Relaxed structures from a DFT study of NH adsorbed on Si/Ti-terminated C54-TiSi2(131) (axes a < b < c)

They can include metastable forms and reference structures, such as a clean host or a free molecule. Learned potentials proposed many of the starting structures, and made any amorphous part.

A slab (HNSi48Ti24), relaxed in rev-vdW-DF2 with the first 36 atoms held:
74
Lattice="11.2998 0 0 -0.3276 9.7828 0 0 0 22.5" pbc="T T F"
Ti 2.534 0.134 6.02
Si -0.004 1.211 6
Si 8.731 2.317 6.04
Ti 6.192 3.394 6.02
Si 3.653 4.472 6
Si 1.088 5.578 6.04
Ti 9.849 6.655 6.02
Si 7.311 7.733 6
Si 4.746 8.839 6.04
Si 6.667 0.95 6.576
Si 4.103 2.057 6.615
Ti 1.564 3.134 6.596
Si 10.325 4.211 6.576
Si 7.76 5.317 6.615
Ti 5.221 6.395 6.596
Si 2.682 7.472 6.576
Si 0.117 8.578 6.615
Ti 8.879 9.656 6.596
Si 4.083 0.167 8.302
Si 1.518 1.274 8.342
Ti 10.279 2.351 8.322
Si 7.74 3.428 8.302
Si 5.175 4.535 8.342
Ti 2.636 5.612 8.322
Si 0.098 6.689 8.302
Si 8.832 7.796 8.342
Ti 6.294 8.873 8.322
Si 8.189 1.013 8.918
Ti 5.651 2.09 8.898
Si 3.112 3.168 8.878
Si 0.547 4.274 8.918
Ti 9.308 5.351 8.898
Si 6.769 6.428 8.878
Si 4.204 7.535 8.918
Ti 1.666 8.612 8.898
Si 10.427 9.69 8.878
Si 0.506 2.388 10.626
Si 4.164 5.652 10.626
Si 7.835 8.905 10.614
Si 5.611 0.259 10.67
Ti 3.045 1.331 10.678
Si 9.255 3.519 10.678
Ti 6.697 4.594 10.682
Si 1.621 6.766 10.665
Ti 10.356 7.844 10.665
Ti 9.724 1.043 11.227
Si 7.226 2.16 11.179
Ti 2.076 4.287 11.219
Si 10.879 5.402 11.184
Ti 5.737 7.565 11.235
Si 3.24 8.668 11.185
Si 0.94 0.007 11.271
Si 4.603 3.267 11.266
Si 8.265 6.524 11.288
Si 0.637 7.8 12.803
Ti 7.178 0.303 12.87
Si 4.66 1.315 12.897
Ti 10.798 3.528 12.884
Si 8.339 4.544 12.914
Si 1.982 2.443 12.996
Si 5.677 5.707 12.951
Ti 3.135 6.844 12.972
Si 9.325 8.993 12.999
Si -0.007 1.053 13.528
Si 8.742 2.131 13.534
Ti 6.205 3.269 13.453
Si 3.601 4.319 13.48
Si 1.097 5.361 13.529
Ti 9.869 6.515 13.453
Si 7.332 7.583 13.504
Si 4.898 8.739 13.476
Ti 2.257 9.681 13.474
N 3.508 8.283 14.467
H 3.573 8.073 15.467

A slab (HNSi48Ti24), relaxed in rev-vdW-DF2 with the first 36 atoms held:
74
Lattice="11.2998 0 0 -0.3276 9.7828 0 0 0 22.5" pbc="T T F"
Ti 2.534 0.134 6.02
Si -0.004 1.211 6
Si 8.731 2.317 6.04
Ti 6.192 3.394 6.02
Si 3.653 4.472 6
Si 1.088 5.578 6.04
Ti 9.849 6.655 6.02
Si 7.311 7.733 6
Si 4.746 8.839 6.04
Si 6.667 0.95 6.576
Si 4.103 2.057 6.615
Ti 1.564 3.134 6.596
Si 10.325 4.211 6.576
Si 7.76 5.317 6.615
Ti 5.221 6.395 6.596
Si 2.682 7.472 6.576
Si 0.117 8.578 6.615
Ti 8.879 9.656 6.596
Si 4.083 0.167 8.302
Si 1.518 1.274 8.342
Ti 10.279 2.351 8.322
Si 7.74 3.428 8.302
Si 5.175 4.535 8.342
Ti 2.636 5.612 8.322
Si 0.098 6.689 8.302
Si 8.832 7.796 8.342
Ti 6.294 8.873 8.322
Si 8.189 1.013 8.918
Ti 5.651 2.09 8.898
Si 3.112 3.168 8.878
Si 0.547 4.274 8.918
Ti 9.308 5.351 8.898
Si 6.769 6.428 8.878
Si 4.204 7.535 8.918
Ti 1.666 8.612 8.898
Si 10.427 9.69 8.878
Si 0.511 2.387 10.631
Si 4.177 5.653 10.621
Si 7.829 8.919 10.616
Si 5.587 0.253 10.671
Ti 3.04 1.327 10.681
Si 9.252 3.521 10.676
Ti 6.706 4.587 10.699
Si 1.623 6.782 10.676
Ti 10.357 7.845 10.677
Si 7.199 2.133 11.156
Ti 2.095 4.308 11.206
Si 10.895 5.407 11.175
Ti 5.745 7.567 11.214
Si 3.24 8.668 11.19
Si 0.65 9.753 11.2
Ti 9.722 1.057 11.274
Si 4.597 3.266 11.288
Si 8.262 6.533 11.273
Ti 7.119 0.263 12.875
Si 4.67 1.286 12.911
Si 1.991 2.463 12.939
Ti 10.788 3.527 12.907
Si 8.336 4.553 12.901
Ti 3.142 6.796 12.888
Si 0.688 7.801 12.901
Si 9.276 8.955 12.949
Si 5.624 5.737 12.977
Ti 2.533 0.004 13.438
Ti 6.198 3.265 13.432
Ti 9.874 6.515 13.443
Si -0.006 0.937 13.538
Si 3.634 4.315 13.495
Si 1.091 5.358 13.51
Si 7.271 7.565 13.497
Si 4.745 8.634 13.528
Si 8.671 2.123 13.566
N 10.272 2.154 14.473
H 10.4 2.379 15.464
